Relaxed structures from a DFT study of gaseous AlMe(O2CH); name: (formato)(methyl)aluminium

They can include metastable forms and fragments. An ion may have rearranged or come apart. Learned potentials proposed many of the starting structures.

The neutral form of AlMe(O2CH) (1 Al, 2 C, 4 H and 2 O atoms, doublet), relaxed in ωB97X-D3(BJ):
9
pbc="F F F"
Al -1.02 -0.292 0.14
C 0.391 -0.671 1.446
H 1.345 -0.26 1.099
H 0.518 -1.747 1.594
H 0.163 -0.229 2.42
O -0.728 1.45 -0.69
C -0.332 0.825 -1.716
O -0.322 -0.439 -1.677
H -0.015 1.363 -2.616

The cation of AlMe(O2CH) (1 Al, 2 C, 4 H and 2 O atoms, charge +1, singlet), relaxed in ωB97X-D3(BJ):
9
pbc="F F F"
Al -0.012 0.01 -0.03
C 0.273 -0.743 1.687
H 1.295 -0.538 2.018
H 0.129 -1.826 1.656
H -0.42 -0.31 2.413
O -0.567 1.522 -0.919
C -0.327 0.88 -1.999
O 0.112 -0.311 -1.837
H -0.483 1.317 -2.988

The anion of AlMe(O2CH) (1 Al, 2 C, 4 H and 2 O atoms, charge -1, singlet), relaxed in ωB97X-D3(BJ):
9
pbc="F F F"
Al -1.083 -0.329 0.481
C 0.505 -1.252 1.342
H 1.064 -1.827 0.589
H 0.222 -1.937 2.151
H 1.204 -0.508 1.753
O -0.027 0.652 -0.718
C -0.483 1.485 -1.603
O 0.189 2.133 -2.386
H -1.589 1.582 -1.608
